Relaxed point defects in Sm4Cd2PtPdO12 (P21/c)

Each is one defect in a periodic cell, named by the atoms that it adds and removes. Nearby atoms may have rearranged, and its site needn't be the most stable one. Unless it was free, the lattice is the bulk crystal's, which may come from another functional.

One interstitial Pt atom (Cd8O48Pd4Pt5Sm16, charge +4), loosely relaxed in r2SCAN:
81
Lattice="10.9625 0 0.029 5.4378 5.9051 -7.9413 -5.4378 5.9051 7.9413" pbc="T T T"
Pt 5.497 5.907 -7.883
O 4.684 5.512 -6.08
O 10.523 5.562 -6.124
Sm 13.473 6.312 -5.987
Sm 8.341 6.194 -5.95
O 12.749 4.549 -4.678
O 7.284 4.76 -4.397
O 12.137 7.741 -4.435
Cd 5.349 6.055 -4.063
Pt 2.747 2.95 -3.929
Pd 8.153 8.876 -3.909
O 9.941 3.996 -3.753
Cd 11.098 5.853 -3.849
O 6.12 8.353 -3.788
O 9.076 7.121 -3.527
O 4.329 4.091 -3.397
O 3.651 7.254 -3.103
O 1.897 9.371 -2.162
Sm 10.727 2.559 -2.127
O 7.794 3.119 -2.078
O 1.896 3.349 -2.136
Sm 10.739 8.428 -2.065
Sm 5.525 2.651 -1.975
Sm 8.309 5.417 -2.029
O 7.616 9.377 -2.019
Sm 2.89 5.401 -1.858
O 6.046 5.803 -1.864
O 11.791 6.382 -1.798
Sm 5.329 7.896 -1.556
O 4.779 10.087 -0.997
O 10.041 4.269 -0.769
O 10.088 10.167 -0.668
O 9.296 7.006 -0.582
O 9.464 1.181 -0.41
O 4.509 4.009 -0.347
O 3.869 0.97 -0.232
O 3.731 6.788 -0.19
Cd 2.525 8.712 -0.172
Cd 2.603 2.822 -0.069
Pt 10.938 5.906 -0.027
Pd 5.438 5.703 0.079
Cd 8.392 3.017 0.183
Cd 8.398 8.916 0.208
O 7.335 10.845 0.234
O 7.122 4.739 0.337
O 6.488 1.68 0.478
O 6.402 7.538 0.507
O 1.704 10.699 0.521
O 1.596 4.816 0.555
O 0.886 7.5 0.798
O 1.028 1.54 0.889
O -0.941 5.37 1.632
Sm 7.885 6.251 1.867
Sm 5.472 3.242 2.002
Sm 0.204 3.382 1.989
O 4.885 5.531 1.955
Sm 2.732 6.354 2.03
O 3.341 8.636 1.979
Sm 5.589 9.185 2.089
Sm 0.297 9.379 2.065
O 3.209 2.617 2.152
O 9.079 2.5 2.252
O 9.136 8.318 2.27
O 7.212 4.491 3.204
Cd -0.39 6.501 3.344
O 6.665 7.707 3.504
O 1.672 4.71 3.577
O 1.092 7.955 3.703
Pd 2.81 8.886 3.929
Pt -2.704 2.994 4
Cd 5.626 5.78 4.089
O 4.453 3.878 4.218
O -1.36 4.565 4.289
O 3.733 7.11 4.341
O -1.706 7.344 4.86
Pt 0.456 4.337 5.138
O 0.709 6.168 5.95
Sm -2.589 5.611 6.098
Sm 3.074 5.654 6.089
O 6.225 6.345 6.165
Pd 0.171 5.891 7.876

One interstitial Pt atom (Cd8O48Pd4Pt5Sm16, charge +2), loosely relaxed in r2SCAN:
81
Lattice="10.9625 0 0.029 5.4378 5.9051 -7.9413 -5.4378 5.9051 7.9413" pbc="T T T"
O 4.537 5.383 -6.23
O 10.393 5.615 -5.957
Sm 8.152 6.291 -5.967
Sm 13.345 6.418 -5.914
O 12.763 4.508 -4.768
O 7.315 4.684 -4.365
O 11.963 7.836 -4.425
O 6.497 7.808 -4.313
Cd 5.32 5.935 -4.16
Cd 11.083 5.799 -3.802
O 9.896 3.968 -3.632
O 4.38 4.022 -3.408
O 3.572 7.138 -3.376
O 9.056 7.382 -3.014
O 1.944 3.413 -2.176
Sm 10.926 8.616 -2.175
O 2.096 9.315 -2.156
O 7.301 9.39 -2.235
Sm 10.818 2.489 -2.112
O 7.665 2.972 -2.061
Sm 8.218 5.16 -2.073
O 6.018 6.035 -1.982
Sm 5.221 8.378 -2.045
Sm 5.415 2.565 -1.887
Sm 2.945 5.486 -1.852
O 11.731 6.399 -1.811
Pt 8.086 7.855 -1.235
O 10.043 10.277 -0.855
O 10.156 4.132 -0.667
O 9.452 1.13 -0.638
O 4.494 4.207 -0.381
O 3.903 7.041 -0.397
O 4.587 10.052 -0.411
O 9.052 6.443 -0.27
O 3.749 0.998 -0.195
Cd 2.609 2.896 -0.078
Pd 5.529 5.906 -0.055
Cd 2.625 8.816 -0.069
Pt 10.967 5.859 -0.005
Pd 5.474 0.031 0.051
Cd 8.385 2.946 0.116
O 7.071 4.71 0.331
O 6.656 7.714 0.284
O 7.246 10.993 0.253
O 1.76 4.961 0.355
O 6.392 1.78 0.495
O 1.604 10.686 0.597
O 0.984 1.605 0.747
O 0.881 7.562 0.677
Cd 8.705 9.534 0.709
O -0.776 5.413 1.779
Sm 5.526 3.441 1.943
O 5.018 5.766 1.874
Sm 8.023 6.276 1.858
Sm 5.529 9.245 1.898
Sm 0.208 3.343 2.03
Sm 2.786 6.309 1.968
O 3.378 2.62 2.124
O 3.336 8.604 2.066
O 9.039 2.511 2.167
Sm 0.396 9.233 2.172
O 9.229 8.275 2.315
O 7.328 4.599 3.285
O 1.77 4.694 3.301
O 6.663 7.775 3.386
O 1.17 7.732 3.665
Cd -0.106 5.971 3.822
Pd 2.683 3.055 3.933
Pt 8.248 2.957 3.962
Pt -2.67 8.833 3.983
Pd 2.814 8.787 3.968
Cd 5.675 5.866 4.094
O 4.38 4.082 4.247
O 3.758 7.068 4.348
O -1.068 4.017 4.408
O -1.71 7.266 4.774
Sm 2.746 5.645 5.936
Sm -2.363 5.51 6.057
O 0.494 6.203 6.069
O 6.456 6.33 6.162
Pt -5.399 5.91 7.899

One interstitial Pt atom (Cd8O48Pd4Pt5Sm16, charge +3, atomic moments summing to 0.9 μB), loosely relaxed in r2SCAN:
81
Lattice="10.9625 0 0.029 5.4378 5.9051 -7.9413 -5.4378 5.9051 7.9413" pbc="T T T"
Pt 5.488 5.892 -7.912
O 4.658 5.461 -6.124
O 10.432 5.523 -6.094
Sm 13.476 6.311 -5.972
Sm 8.271 6.257 -5.919
O 12.738 4.527 -4.714
O 7.299 4.721 -4.408
O 12.099 7.75 -4.39
Cd 5.329 5.975 -4.098
O 6.343 7.935 -4.055
Pt 2.742 2.951 -3.931
Cd 11.095 5.821 -3.859
Pd 8.12 8.851 -3.904
O 9.958 3.953 -3.757
O 9.123 7.13 -3.53
O 4.292 4.11 -3.365
O 3.659 7.275 -3.113
O 1.864 3.384 -2.16
O 1.889 9.397 -2.159
Sm 10.698 2.551 -2.098
O 7.826 3.156 -2.079
Sm 10.744 8.426 -2.093
Sm 5.561 2.711 -1.964
Sm 8.315 5.435 -2.033
O 7.509 9.32 -2.013
O 6.039 5.786 -1.868
Sm 2.9 5.431 -1.847
O 11.786 6.369 -1.806
Sm 5.421 7.917 -1.682
O 4.753 10.144 -0.94
O 10.025 4.28 -0.765
O 9.313 7.011 -0.575
O 10.101 10.121 -0.643
O 9.437 1.146 -0.435
O 4.513 4.033 -0.325
O 3.865 1.006 -0.175
O 3.778 6.828 -0.22
Cd 2.585 8.723 -0.19
Cd 2.606 2.841 -0.108
Pd 5.609 0.03 -0.003
Pt 10.95 5.898 -0.024
Pd 5.457 5.732 0.068
Cd 8.391 3.002 0.191
Cd 8.391 8.918 0.221
O 7.148 4.759 0.3
O 7.324 10.845 0.267
O 1.607 4.808 0.549
O 6.426 7.551 0.461
O 1.716 10.711 0.507
O 6.492 1.706 0.597
O 1.006 1.568 0.787
O 0.935 7.485 0.774
O -0.91 5.368 1.651
Sm 7.906 6.24 1.849
O 4.901 5.57 1.949
Sm 0.228 3.334 2.026
Sm 5.446 3.263 2.027
Sm 2.729 6.316 2.041
O 3.324 8.591 1.983
Sm 0.329 9.349 2.013
Sm 5.566 9.173 2.056
O 3.2 2.669 2.154
O 9.08 2.499 2.263
O 9.161 8.303 2.281
O 7.186 4.48 3.179
Cd -0.399 6.505 3.377
O 6.688 7.696 3.46
O 1.589 4.654 3.582
O 1.082 7.965 3.701
Pd 2.816 8.868 3.927
Pt -2.723 3.006 4.005
Cd 5.637 5.8 4.087
O 4.371 3.98 4.315
O -1.435 4.601 4.294
O 3.718 7.088 4.351
O -1.691 7.377 4.909
Pt 0.36 4.44 5.195
Sm -2.58 5.637 6.145
Sm 3.067 5.574 6.059
O 0.836 6.366 6.113
O 6.236 6.354 6.154

One interstitial Pt atom (Cd8O48Pd4Pt5Sm16, charge +1, atomic moments summing to 1 μB), loosely relaxed in r2SCAN:
81
Lattice="10.9625 0 0.029 5.4378 5.9051 -7.9413 -5.4378 5.9051 7.9413" pbc="T T T"
Pd 10.922 5.928 -7.892
O 4.533 5.384 -6.231
O 10.425 5.611 -5.953
Sm 8.176 6.272 -5.949
Sm 13.338 6.437 -5.917
O 12.776 4.493 -4.815
O 7.295 4.676 -4.362
O 11.956 7.842 -4.435
O 6.475 7.827 -4.301
Cd 5.303 5.951 -4.168
Cd 11.125 5.773 -3.785
O 9.861 4.007 -3.6
O 4.39 4.015 -3.426
O 3.557 7.137 -3.352
O 9.043 7.349 -3.057
O 1.886 3.452 -2.225
Sm 10.908 8.595 -2.184
O 2.059 9.334 -2.166
O 7.312 9.407 -2.235
Sm 10.787 2.494 -2.127
O 7.668 2.963 -2.063
Sm 8.162 5.176 -2.06
O 5.993 6.045 -1.993
Sm 5.243 8.366 -2.028
Sm 5.41 2.565 -1.871
Sm 2.995 5.46 -1.805
O 11.762 6.395 -1.8
Pt 8.138 7.89 -1.252
O 10.044 10.273 -0.852
O 9.458 1.137 -0.637
O 10.186 4.111 -0.633
O 4.406 4.007 -0.395
O 3.892 7.073 -0.383
O 4.592 10.046 -0.408
O 9.069 6.445 -0.296
O 3.725 0.927 -0.16
Cd 2.551 2.829 -0.134
Cd 2.61 8.821 -0.081
Pd 5.511 5.904 -0.042
Pt 10.976 5.857 -0.002
Cd 8.393 2.954 0.128
O 7.29 11.057 0.22
O 7.075 4.694 0.323
O 6.853 7.971 0.344
O 1.761 4.95 0.371
O 6.397 1.777 0.49
O 1.595 10.681 0.61
O 0.87 7.575 0.664
Cd 8.695 9.547 0.74
O 0.983 1.58 0.778
O -0.791 5.414 1.779
Sm 8.001 6.291 1.818
Sm 5.486 3.448 1.902
O 4.998 5.757 1.897
Sm 5.544 9.239 1.87
Sm 0.228 3.359 2.018
Sm 2.781 6.324 1.969
O 3.351 2.604 2.125
O 3.341 8.624 2.063
O 9.064 2.505 2.182
Sm 0.397 9.23 2.178
O 9.264 8.251 2.333
O 7.341 4.603 3.266
O 1.767 4.702 3.309
O 6.653 7.775 3.392
O 1.213 7.687 3.611
Cd -0.133 5.979 3.819
Pd 2.676 3.053 3.929
Pt 8.243 2.959 3.965
Pt -2.672 8.833 3.974
Pd 2.816 8.791 3.965
Cd 5.688 5.851 4.097
O 4.378 4.072 4.246
O 3.776 7.08 4.35
O -1.075 4.017 4.433
O -1.722 7.278 4.806
Sm 2.747 5.653 5.932
Sm -2.361 5.498 6.058
O 0.485 6.197 6.062
O 6.461 6.347 6.171
Pt -5.4 5.906 7.901

O in place of one Sm atom (Cd8O49Pd4Pt4Sm15, charge -1), loosely relaxed in r2SCAN:
80
Lattice="10.9625 0 0.029 5.4378 5.9051 -7.9413 -5.4378 5.9051 7.9413" pbc="T T T"
Pd 10.923 5.935 -7.798
O 4.892 5.359 -6.277
O 13.212 5.27 -5.997
O 10.184 5.557 -5.997
Sm 8.011 6.328 -5.811
O 12.686 4.515 -4.816
Cd 4.719 6.304 -4.438
O 7.275 4.675 -4.289
O 6.456 7.827 -4.267
O 11.864 8.007 -4.271
Cd 11.079 5.967 -4.015
Pd 8.238 2.944 -3.933
O 9.962 3.972 -3.709
O 9.077 7.127 -3.492
O 4.324 4.154 -3.44
O 3.54 7.373 -2.983
O 1.919 3.426 -2.25
O 1.794 9.445 -2.162
Sm 10.689 8.425 -2.143
Sm 10.717 2.596 -2.044
O 7.796 3.133 -1.994
Sm 8.183 5.433 -1.983
O 7.64 9.21 -2.011
Sm 5.537 2.606 -1.903
O 5.995 6.13 -1.913
Sm 5.497 8.411 -1.924
Sm 2.968 5.486 -1.805
O 11.723 6.287 -1.842
O 10.05 10.235 -0.83
O 9.468 1.086 -0.704
O 10.013 4.196 -0.561
O 9.299 6.939 -0.492
O 4.508 4.175 -0.429
O 3.83 1.002 -0.259
O 4.646 10.007 -0.349
Cd 2.645 2.854 -0.152
O 3.817 6.951 -0.202
Cd 2.596 8.779 -0.21
Pd 5.506 5.898 0.004
Pt 10.966 5.89 0.009
Cd 8.477 8.969 0.132
O 7.175 4.794 0.242
O 6.225 1.885 0.409
Cd 8.325 2.666 0.355
O 6.474 7.664 0.386
O 1.683 4.838 0.452
O 1.746 10.758 0.466
O 0.974 1.646 0.686
O 0.942 7.546 0.671
O 7.101 10.692 0.748
O -0.725 5.516 1.846
Sm 8.072 6.315 1.76
O 4.93 5.674 1.914
Sm 5.332 9.13 1.93
Sm 0.251 3.406 2.035
Sm 5.498 3.391 1.988
Sm 2.718 6.298 1.999
O 3.277 2.69 2.099
O 3.137 8.602 2.052
Sm 0.381 9.286 2.141
O 9.193 8.391 2.173
O 9.172 2.483 2.376
O 7.36 4.622 3.164
O 6.745 7.744 3.268
O 1.78 4.72 3.499
O 1.098 7.825 3.799
Pt -2.644 8.866 3.897
Pd 2.712 2.979 3.991
Cd -0.101 5.967 3.961
Pt 8.195 3.025 4.062
Cd 5.737 5.871 4.061
O 4.365 4.078 4.291
O 3.79 7.102 4.307
O -1.112 4.07 4.615
O -1.715 7.335 4.797
Sm 2.902 5.559 5.807
Sm -2.441 5.504 6.114
O 6.434 6.451 6.066
O 0.694 6.198 6.18
Pt -5.339 5.912 7.834

O in place of one Sm atom (Cd8O49Pd4Pt4Sm15, charge -3), loosely relaxed in r2SCAN:
80
Lattice="10.9625 0 0.029 5.4378 5.9051 -7.9413 -5.4378 5.9051 7.9413" pbc="T T T"
O 8.016 5.784 -7.414
O 4.529 5.504 -6.103
O 10.802 5.724 -6.056
Sm 13.321 6.318 -5.909
O 12.736 4.629 -4.444
O 12.013 7.813 -4.419
O 7.125 4.563 -4.257
O 6.379 7.979 -4.159
Cd 5.419 6.021 -4.122
Cd 10.874 5.914 -3.875
Pt 2.71 8.846 -3.912
Pd 8.158 8.858 -3.923
O 9.883 3.952 -3.665
O 4.328 4.004 -3.437
O 9.151 7.207 -3.306
O 3.629 7.172 -3.187
O 1.959 3.207 -2.051
O 1.929 9.309 -2.093
Sm 10.714 2.51 -1.998
Sm 5.556 2.63 -2.013
O 7.779 3.171 -2.018
Sm 8.228 5.485 -2.024
Sm 10.746 8.415 -1.998
O 7.574 9.116 -2.023
O 6.047 6.156 -1.881
Sm 5.398 8.417 -1.938
Sm 2.921 5.331 -1.825
O 11.777 6.309 -1.781
O 9.996 4.345 -0.751
O 4.197 1.296 -0.708
O 9.211 1.073 -0.6
O 10.076 10.061 -0.556
O 9.348 6.993 -0.497
O 4.595 4.142 -0.416
O 4.662 10.071 -0.438
O 3.772 6.862 -0.272
Pd 5.646 0.059 -0.058
Cd 2.683 8.79 -0.072
Pt 10.812 0.034 0.027
Pt 0.016 5.91 0.007
Pd 5.502 5.889 0.023
Cd 2.574 2.421 0.128
Cd 8.286 8.866 0.125
Cd 8.42 3.041 0.202
O 7.242 4.94 0.29
O 7.273 10.794 0.323
O 0.443 1.946 0.358
O 6.543 1.798 0.473
O 1.654 4.788 0.506
O 6.392 7.666 0.523
O 1.454 10.77 0.538
O 0.957 7.563 0.748
O -0.815 5.461 1.814
Sm 5.458 3.297 1.945
O 4.953 5.595 1.922
Sm 2.746 6.26 2.006
Sm 8.002 6.343 1.989
Sm 5.468 9.354 1.991
O 3.299 2.866 2.128
Sm 0.25 3.385 2.08
O 3.31 8.558 2.066
Sm 0.211 9.313 2.148
O 9.02 8.473 2.204
O 9.063 2.492 2.266
O 7.282 4.532 3.243
O 6.559 7.805 3.445
O 1.815 4.717 3.539
O 1.064 7.801 3.654
Cd -0.093 5.93 3.907
Pd 2.761 8.813 3.993
Pt 8.208 8.815 4.037
Cd 5.647 5.824 4.083
O 4.403 3.991 4.406
O 3.733 7.044 4.377
O -1.974 7.005 4.452
O -1.124 4.045 4.597
Sm 2.865 5.441 5.899
O 0.751 6.216 5.97
Sm -2.465 5.539 6.167
O 6.26 6.262 6.167

O in place of one Sm atom (Cd8O49Pd4Pt4Sm15, charge -5), loosely relaxed in r2SCAN:
80
Lattice="10.9625 0 0.029 5.4378 5.9051 -7.9413 -5.4378 5.9051 7.9413" pbc="T T T"
O 13.234 6.419 -6.481
O 4.677 5.109 -6.381
O 10.305 5.637 -5.952
Sm 8.079 6.278 -5.735
O 12.795 4.25 -4.982
Cd 4.289 6.332 -4.752
Cd 11.838 6.04 -4.371
O 7.258 4.592 -4.261
O 11.849 8.162 -4.297
O 6.388 7.792 -4.235
O 9.879 4.035 -3.681
O 4.282 4.155 -3.469
O 9.028 7.131 -3.52
O 3.494 7.312 -3.011
O 1.783 3.472 -2.287
Sm 10.671 2.569 -2.137
Sm 10.569 8.337 -2.141
O 1.736 9.434 -2.128
Sm 5.531 2.699 -1.963
O 7.852 3.054 -1.992
Sm 8.32 5.363 -1.982
O 7.647 9.223 -2.025
O 6.166 6.072 -1.853
O 11.773 6.318 -1.851
Sm 5.599 8.287 -1.81
Sm 3.016 5.408 -1.713
O 10.006 10.211 -0.901
O 9.518 1.07 -0.78
O 10.099 4.14 -0.583
O 4.216 3.843 -0.54
O 9.325 6.929 -0.496
Cd 2.456 2.627 -0.286
O 4.642 9.998 -0.32
O 3.912 6.96 -0.207
Cd 2.621 8.729 -0.214
Pt 11.023 11.729 -0.071
O 3.541 0.729 -0.01
Pt 0.029 5.863 -0.034
Pd 5.421 0.091 0.095
Pd 5.61 5.822 0.056
O 6.006 1.99 0.253
O 7.286 4.666 0.285
Cd 8.252 2.533 0.39
O 7.326 11.393 0.435
O 1.703 4.82 0.469
O 6.796 8.202 0.493
Cd 8.553 9.493 0.638
O 1.629 10.614 0.605
O 0.965 7.506 0.699
O 0.895 1.504 0.832
Sm 8.001 6.416 1.629
O -0.779 5.455 1.799
Sm 5.317 3.378 1.905
Sm 0.314 3.402 2.032
O 4.928 5.602 1.963
Sm 2.758 6.289 2.019
Sm 5.445 9.227 1.957
O 3.141 2.681 2.075
O 3.194 8.582 2.057
Sm 0.456 9.213 2.195
O 9.206 2.578 2.423
O 9.327 8.225 2.365
O 7.517 4.766 3.291
O 6.672 7.663 3.387
O 1.73 4.738 3.506
O 1.173 7.68 3.749
Cd -0.242 5.976 3.899
Pd 2.64 2.971 3.994
Pt -2.68 8.777 3.982
Pd 2.825 8.791 4.006
Pt -2.747 3.078 4.084
Cd 5.754 5.762 4.148
O 4.319 4.046 4.269
O 3.802 7.033 4.302
O -1.054 4.005 4.7
O -1.69 7.316 5.008
Sm 2.777 5.564 5.838
Sm -2.394 5.431 6.138
O 0.564 6.236 6.115
O 6.495 6.465 6.165

O in place of one Sm atom (Cd8O49Pd4Pt4Sm15, charge -2, atomic moments summing to 0.9 μB), loosely relaxed in r2SCAN:
80
Lattice="10.9625 0 0.029 5.4378 5.9051 -7.9413 -5.4378 5.9051 7.9413" pbc="T T T"
O 4.501 5.524 -6.106
O 10.881 5.589 -6.059
Sm 13.303 6.311 -5.891
O 12.004 7.812 -4.422
O 7.118 4.555 -4.168
O 12.924 4.815 -4.189
Cd 5.409 6.033 -4.142
O 6.408 7.971 -4.132
Pt 13.638 2.938 -3.904
Cd 10.891 5.894 -3.871
Pt 2.705 8.854 -3.935
Pd 8.184 8.863 -3.934
O 9.867 3.95 -3.708
O 4.399 3.907 -3.459
O 9.159 7.2 -3.324
O 3.671 7.239 -3.165
Sm 10.761 2.547 -2.072
O 1.888 9.342 -2.133
O 7.802 3.135 -2
O 1.994 3.234 -2.045
Sm 8.214 5.482 -2.037
Sm 10.687 8.435 -2.013
O 7.641 9.13 -2.024
Sm 5.581 2.619 -1.911
Sm 2.924 5.373 -1.917
O 6.011 6.12 -1.896
Sm 5.455 8.415 -1.947
O 11.787 6.367 -1.751
O 9.999 4.351 -0.799
O 9.362 1.098 -0.724
O 4.077 1.196 -0.645
O 10.109 10.168 -0.6
O 9.31 7.018 -0.484
O 4.738 10.059 -0.473
O 4.552 4.147 -0.409
O 3.761 6.841 -0.257
Cd 2.58 8.649 -0.171
Pd 5.496 5.885 0.016
Pt 10.944 5.921 0.035
Pt 10.87 0.101 0.073
Cd 2.631 2.634 0.069
Cd 8.293 8.951 0.128
Cd 8.46 3.022 0.195
O 7.38 10.935 0.2
O 7.213 4.896 0.277
O 6.512 1.82 0.449
O 2.571 10.87 0.424
O 0.553 1.936 0.452
O 1.603 4.794 0.545
O 6.394 7.665 0.487
O 0.888 7.556 0.81
O 1.339 11.017 1.004
O -0.875 5.442 1.788
O 5.001 5.652 1.937
Sm 5.286 9.249 1.935
Sm 5.485 3.341 1.961
Sm 2.778 6.213 2.016
Sm 7.966 6.367 1.953
O 3.32 2.869 2.122
Sm 0.25 3.401 2.124
O 3.171 8.526 2.051
O 8.948 8.517 2.182
O 9.058 2.463 2.253
Sm 0.154 9.262 2.264
O 7.265 4.531 3.217
O 6.489 7.903 3.488
O 1.812 4.72 3.554
Cd -0.117 5.96 3.843
O 1.043 7.794 3.753
Pd 2.747 8.797 4.005
Cd 5.703 5.833 4.15
O -2.079 6.96 4.299
O 3.75 7.034 4.327
O 4.425 4.011 4.36
O -1.098 4.036 4.535
Sm 2.826 5.479 5.863
Sm -2.369 5.495 6.036
O 0.665 6.23 5.956
O 6.386 6.32 6.238
Pd 0.204 5.953 7.879

O in place of one Sm atom (Cd8O49Pd4Pt4Sm15, charge -4, atomic moments summing to 0.9 μB), loosely relaxed in r2SCAN:
80
Lattice="10.9625 0 0.029 5.4378 5.9051 -7.9413 -5.4378 5.9051 7.9413" pbc="T T T"
O 13.179 6.322 -6.712
O 4.711 5.165 -6.384
O 10.221 5.6 -6.01
Sm 8.007 6.31 -5.755
Cd 3.5 6.089 -4.955
O 12.756 4.441 -4.768
O 7.319 4.613 -4.255
O 6.521 7.813 -4.226
O 11.888 8.025 -4.25
Cd 11.247 5.919 -4.049
Pd 8.186 8.875 -3.929
O 9.95 4.032 -3.635
O 4.305 4.14 -3.488
O 9.132 7.107 -3.478
O 3.567 7.28 -3.105
O 1.905 3.424 -2.172
Sm 10.751 2.587 -2.063
Sm 10.686 8.385 -2.106
O 1.843 9.387 -2.103
Sm 5.531 2.705 -1.98
O 7.818 3.096 -1.99
Sm 5.553 8.271 -1.965
O 7.664 9.196 -2.001
Sm 8.308 5.392 -1.943
Sm 3.019 5.461 -1.794
O 6.147 6.071 -1.844
O 11.766 6.295 -1.796
O 10.047 10.245 -0.914
O 9.545 1.082 -0.806
O 10.057 4.198 -0.576
O 4.379 4.087 -0.515
O 9.339 6.982 -0.454
O 4.673 9.99 -0.408
O 3.876 6.965 -0.259
O 3.532 0.789 -0.101
Cd 2.617 2.778 -0.116
Cd 2.67 8.796 -0.112
Pd 5.377 0.071 0.049
Pt 0.028 5.886 0.02
Pd 5.576 5.873 0.05
O 5.926 2.002 0.249
Cd 8.197 2.505 0.294
O 7.241 4.712 0.334
Cd 8.541 9.205 0.333
O 7.232 11.175 0.363
O 1.672 4.805 0.545
O 6.675 7.925 0.472
O 1.629 10.637 0.645
O 0.908 1.586 0.796
O 0.978 7.54 0.753
O -0.766 5.477 1.845
Sm 8.034 6.364 1.758
Sm 5.543 9.269 1.943
Sm 5.499 3.398 2.002
O 4.948 5.625 1.959
Sm 2.772 6.298 2.031
O 3.305 2.673 2.117
Sm 0.222 3.35 2.122
O 3.34 8.576 2.093
Sm 0.396 9.288 2.246
O 9.088 2.524 2.329
O 9.216 8.335 2.293
O 7.436 4.7 3.3
O 6.679 7.714 3.389
O 1.812 4.721 3.543
O 1.215 7.729 3.758
Cd -0.125 5.981 3.901
Pt -2.684 8.821 3.994
Pd 2.874 8.814 4.018
Pt -2.738 3.022 4.058
Cd 5.728 5.831 4.158
O 4.42 4.04 4.294
O 3.808 7.049 4.338
O -1.012 3.984 4.541
O -1.666 7.296 4.868
Sm 2.795 5.557 5.837
Sm -2.379 5.453 6.058
O 0.571 6.255 6.095
O 6.529 6.455 6.149
Pt -5.356 5.857 7.847

O in place of one Cd atom (Cd7O49Pd4Pt4Sm16, charge -2), loosely relaxed in r2SCAN:
80
Lattice="10.9625 0 0.029 5.4378 5.9051 -7.9413 -5.4378 5.9051 7.9413" pbc="T T T"
Pd 10.909 5.894 -7.846
O 15.319 5.253 -6.6
O 10.33 5.657 -5.944
Sm 8.047 6.336 -5.803
Sm 13.42 6.373 -5.848
O 4.716 5.774 -5.298
O 12.791 4.6 -4.568
O 12.002 7.81 -4.384
O 7.409 4.679 -4.281
O 6.568 7.807 -4.191
Pd 8.213 8.861 -3.929
O 10.01 3.866 -3.753
Cd 11.051 5.781 -3.708
O 9.149 7.094 -3.505
O 4.425 3.869 -3.371
O 3.618 7.339 -3.24
Sm 10.8 2.564 -2.089
O 1.967 3.434 -2.134
Sm 3.231 5.491 -2.091
Sm 10.767 8.399 -2.124
O 1.924 9.367 -2.131
O 7.676 3.213 -2.04
Sm 8.056 5.541 -2.043
Sm 5.437 8.353 -2.019
O 7.634 9.122 -2.024
Sm 5.484 2.498 -1.864
O 5.853 6.1 -1.89
O 11.919 6.358 -1.712
O 10.036 10.254 -0.966
O 10.021 4.345 -0.831
O 9.419 1.142 -0.719
O 9.377 7.032 -0.598
O 4.561 4.112 -0.369
O 4.548 10.021 -0.388
O 3.72 6.855 -0.26
O 3.784 1.032 -0.216
Cd 2.595 2.951 -0.061
Pt 0.006 5.915 0.02
Pd 5.45 5.896 0.033
Cd 2.523 8.766 -0.025
Cd 8.404 3.029 0.091
Cd 8.459 8.977 0.123
O 7.184 4.905 0.255
O 6.422 7.656 0.414
O 7.177 10.797 0.442
O 6.451 1.732 0.523
O 0.895 1.634 0.728
O 1.502 4.745 0.745
O 1.547 10.709 0.658
O 0.905 7.521 0.911
O -0.897 5.413 1.773
O 4.938 5.633 1.946
Sm 7.964 6.353 1.862
Sm 5.547 9.289 1.947
Sm 5.503 3.371 1.996
Sm 2.731 6.292 2.046
O 3.304 2.688 2.108
O 3.382 8.544 2.1
O 8.973 2.577 2.17
Sm 0.197 3.294 2.2
O 9.08 8.403 2.215
Sm 0.21 9.491 2.476
O 7.283 4.637 3.221
O 6.623 7.782 3.418
O 1.824 4.72 3.622
Cd -0.109 6.015 3.763
O 1.114 7.827 3.811
Pt 8.213 3.024 4.011
Pt -2.693 8.816 4.004
Pd 2.842 8.817 4.005
O 4.515 3.944 4.214
Cd 5.653 5.84 4.152
O 3.72 7.022 4.389
O -1.059 4.05 4.469
O -1.757 7.184 4.71
Sm 2.741 5.513 5.89
Sm -2.341 5.467 6.101
O 0.532 6.12 6.102
O 6.543 6.444 6.13
Pt 5.559 5.915 7.809

O in place of one Cd atom (Cd7O49Pd4Pt4Sm16, charge -4), loosely relaxed in r2SCAN:
80
Lattice="10.9625 0 0.029 5.4378 5.9051 -7.9413 -5.4378 5.9051 7.9413" pbc="T T T"
Pd 10.849 5.891 -7.839
O 15.137 5.022 -6.681
Sm 13.487 6.32 -6
O 10.27 5.617 -5.948
Sm 7.849 6.384 -5.761
O 5.851 5.915 -5.064
O 12.821 4.613 -4.611
O 12.035 7.758 -4.431
O 7.518 4.584 -4.215
O 6.552 8.023 -4.061
Cd 11.039 5.774 -3.775
O 10.106 3.798 -3.73
O 9.115 7.11 -3.502
O 4.371 3.918 -3.379
O 3.645 7.346 -3.233
O 1.898 3.46 -2.153
Sm 10.772 8.371 -2.163
O 1.92 9.354 -2.167
Sm 3.192 5.51 -2.105
Sm 10.747 2.51 -1.993
O 7.699 3.185 -1.993
Sm 8.045 5.537 -2.042
Sm 5.445 8.391 -2.003
O 7.676 9.156 -1.965
Sm 5.465 2.496 -1.878
O 5.847 6.118 -1.893
O 11.9 6.347 -1.73
O 10.087 10.278 -1.127
O 9.978 4.367 -0.833
O 9.273 1.095 -0.579
O 9.372 7.057 -0.58
O 4.531 4.118 -0.393
O 4.494 10.015 -0.384
O 3.8 1.13 -0.271
O 3.694 6.847 -0.253
Cd 2.542 2.948 -0.083
Pt -0.004 5.919 0.017
Pd 5.429 5.898 0.025
Cd 2.505 8.754 -0.013
Cd 8.392 3.076 0.149
O 7.166 4.917 0.212
Cd 8.611 9.088 0.196
O 6.407 7.655 0.391
O 7.063 10.734 0.426
O 6.444 1.706 0.514
O 1.621 10.759 0.463
O 0.753 1.719 0.657
O 1.493 4.756 0.749
O 0.931 7.486 0.922
O -0.918 5.404 1.757
Sm 7.93 6.369 1.826
O 4.946 5.615 1.94
Sm 5.556 9.283 1.945
Sm 5.456 3.33 1.979
O 3.212 2.751 2.113
Sm 2.749 6.286 2.07
O 3.411 8.498 2.123
O 9.007 2.524 2.175
Sm 0.193 3.315 2.225
O 9.103 8.332 2.264
Sm 0.205 9.699 2.522
O 7.292 4.592 3.142
O 6.644 7.731 3.379
O 1.832 4.796 3.671
Cd -0.16 6.086 3.726
O 1.119 7.854 3.862
Pt 8.221 3.002 3.99
Pt -2.718 8.81 4
Pd 2.8 3.039 4.055
O 4.642 3.86 4.116
Pd 2.917 8.754 4.061
Cd 5.719 5.779 4.199
O -1.095 4.091 4.475
O 3.813 6.897 4.484
O -1.793 7.198 4.748
Sm 2.669 5.54 5.927
O 0.46 6.121 6.099
Sm -2.373 5.466 6.16
O 6.532 6.47 6.188
Pt 5.468 5.877 7.831
